Relaxed surfaces of TiPbO4 (Cmmm)

Miller indices refer to the conventional cell with roughly a = 6.7 Å, b = 6.7 Å, c = 3.2 Å. A slab's termination, or an adsorbate's site, needn't be the most stable one. Unless it was free, the lattice is the bulk crystal's, which may come from another functional.

A (010) slab (20 O, 5 Pb and 5 Ti atoms), relaxed in r2SCAN+rVV10 with the first 16 atoms held:
30
Lattice="3.1503 0 0 0 6.7625 0 0 0 30.7313" pbc="T T F"
Pb 1.575 0 11.967
O 0 1.433 11.967
Ti 0 3.381 11.967
O 0 5.329 11.967
O 1.575 3.381 13.186
O 1.575 0 14.147
Ti 0 0 15.366
O 0 1.948 15.366
Pb 1.575 3.381 15.366
O 0 4.815 15.366
O 1.575 0 16.585
O 1.575 3.381 17.545
Pb 1.575 0 18.764
O 0 1.433 18.764
Ti 0 3.381 18.764
O 0 5.329 18.764
O 1.575 0 7.413
O 0 2.02 8.288
O 0 4.742 8.288
Ti 0 0 8.417
Pb 1.575 3.381 8.638
O 1.575 0 9.817
O 1.575 3.381 10.732
O 1.575 3.381 19.999
O 1.575 0 20.914
Pb 1.575 3.381 22.093
Ti 0 0 22.314
O 0 2.02 22.443
O 0 4.742 22.443
O 1.575 0 23.318

A (110) slab (12 O, 3 Pb and 3 Ti atoms), relaxed in r2SCAN+rVV10 with the first 8 atoms held:
18
Lattice="3.1503 0 0 0 4.7939 0 0 0 28.5605" pbc="T T F"
O 0 1.398 11.623
O 1.575 3.954 12.144
Ti 0 0.024 13.004
O 1.575 0.888 13.864
O 0 3.444 14.384
Pb 1.575 2.433 15.401
O 0 1.422 16.417
O 1.575 3.978 16.938
O 1.575 4.212 7.365
Ti 0 4.739 8.237
O 1.575 1.138 8.96
O 0 3.595 9.654
Pb 1.575 2.416 10.608
Ti 0 0.05 17.796
O 1.575 0.953 18.624
O 0 3.6 19.276
Pb 1.575 2.412 20.202
O 0 1.763 21.369

A (010) slab (28 O, 7 Pb and 7 Ti atoms), relaxed in r2SCAN+rVV10 with the first 8 atoms held:
42
Lattice="3.1503 0 0 0 6.7625 0 0 0 37.5278" pbc="T T F"
O 1.575 0 16.585
O 1.575 3.381 17.545
Pb 1.575 0 18.764
O 0 1.433 18.764
Ti 0 3.381 18.764
O 0 5.329 18.764
O 1.575 3.381 19.983
O 1.575 0 20.943
O 1.575 0 7.359
O 0 2.019 8.307
O 0 4.743 8.307
Ti 0 0 8.355
Pb 1.575 3.381 8.697
O 1.575 0 9.765
O 1.575 3.381 10.776
Pb 1.575 0 11.884
O 0 1.454 11.997
O 0 5.309 11.997
Ti 0 3.381 12.058
O 1.575 3.381 13.211
O 1.575 0 14.125
Ti 0 0 15.333
O 0 1.954 15.355
Pb 1.575 3.381 15.397
O 0 4.808 15.355
Pb 1.575 3.381 22.13
Ti 0 0 22.195
O 0 1.954 22.172
O 0 4.808 22.172
O 1.575 0 23.403
O 1.575 3.381 24.317
O 0 1.454 25.531
Ti 0 3.381 25.469
O 0 5.309 25.531
Pb 1.575 0 25.644
O 1.575 3.381 26.751
O 1.575 0 27.763
Pb 1.575 3.381 28.831
Ti 0 0 29.173
O 0 2.019 29.221
O 0 4.743 29.221
O 1.575 0 30.169
